Relaxed crystal structures

BiTeBr (P3m1), relaxed in vdW-DF3-opt2:
{"group": "P3m1", "cell": {"a": 4.295, "c": 6.502}, "sites": [["Bi", "1a", 0, 0, 0], ["Te", "1b", "1/3", "2/3", 0.2697], ["Br", "1c", "2/3", "1/3", 0.7091]]}

BiTeCl (P63mc), relaxed in vdW-DF3-opt2:
{"group": "P6_3mc", "cell": {"a": 4.264, "c": 12.471}, "sites": [["Bi", "2b", "1/3", "2/3", 0], ["Te", "2b", "1/3", "2/3", 0.6413], ["Cl", "2a", 0, 0, 0.8641]]}

RbBiTeS (R3m), relaxed in vdW-DF3-opt2:
{"group": "R3m", "cell": {"a": 4.344, "c": 24.184}, "sites": [["Bi", "3a", 0, 0, 0], ["Te", "3a", 0, 0, 0.7432], ["Rb", "3a", 0, 0, 0.5188], ["S", "3a", 0, 0, 0.2717]]}

NaBiTeS (R3m), relaxed in vdW-DF3-opt2:
{"group": "R3m", "cell": {"a": 4.237, "c": 21.435}, "sites": [["Bi", "3a", 0, 0, 0], ["Te", "3a", 0, 0, 0.7551], ["Na", "3a", 0, 0, 0.523], ["S", "3a", 0, 0, 0.26]]}

AgBiTeI2 (P3m1), relaxed in vdW-DF3-opt2:
{"group": "P3m1", "cell": {"a": 4.469, "c": 10.649}, "sites": [["Bi", "1a", 0, 0, 0], ["Te", "1b", "1/3", "2/3", 0.158], ["Ag", "1b", "1/3", "2/3", 0.4191], ["I", "1a", 0, 0, 0.5173], ["I", "1c", "2/3", "1/3", 0.8123]]}

BiTeF (P3m1), relaxed in vdW-DF3-opt2:
{"group": "P3m1", "cell": {"a": 4.221, "c": 4.835}, "sites": [["Bi", "1a", 0, 0, 0], ["Te", "1b", "1/3", "2/3", 0.3695], ["F", "1c", "2/3", "1/3", 0.8451]]}

LiBiOTe (P3m1), relaxed in vdW-DF3-opt2:
{"group": "P3m1", "cell": {"a": 4, "c": 6.284}, "sites": [["Bi", "1a", 0, 0, 0], ["Te", "1b", "1/3", "2/3", 0.3317], ["Li", "1c", "2/3", "1/3", 0.5778], ["O", "1c", "2/3", "1/3", 0.8679]]}

NaBiTeS (R3m), relaxed in r2SCAN:
{"group": "R3m", "cell": {"a": 4.252, "c": 21.582}, "sites": [["Bi", "3a", 0, 0, 0], ["Te", "3a", 0, 0, 0.7536], ["Na", "3a", 0, 0, 0.523], ["S", "3a", 0, 0, 0.2609]]}

KBiTeS (R3m), relaxed in vdW-DF3-opt2:
{"group": "R3m", "cell": {"a": 4.313, "c": 23.246}, "sites": [["Bi", "3a", 0, 0, 0], ["Te", "3a", 0, 0, 0.7469], ["K", "3a", 0, 0, 0.5197], ["S", "3a", 0, 0, 0.2684]]}
